Relaxed point defects in IrLiAl2 (Fm-3m)

Each is one defect in a periodic cell, named by the atoms that it adds and removes. Nearby atoms may have rearranged, and its site needn't be the most stable one. Unless it was free, the lattice is the bulk crystal's, which may come from another functional.

One interstitial H atom (Al8HIr4Li4), relaxed in r2SCAN with the lattice free:
17
Lattice="0 0 -6.1952 5.9639 0.0175 0 -0.0175 -5.9639 0" pbc="T T T"
Li 2.994 -5.851 -6.186
Ir 5.919 -5.863 -6.186
Li 5.838 -3.006 -6.186
Ir 2.982 -2.926 -6.186
Al 1.423 -1.476 -4.817
Al 1.462 -4.393 -4.646
Al 4.441 -4.404 -4.574
Al 4.469 -1.419 -4.646
Li 0.013 -5.942 -3.089
Ir 2.952 -5.893 -3.089
Li 2.92 -2.868 -3.089
Ir 5.951 -2.894 -3.089
H 1.789 -1.103 -3.088
Al 4.441 -4.404 -1.603
Al 1.462 -4.393 -1.531
Al 4.469 -1.419 -1.531
Al 1.423 -1.476 -1.36
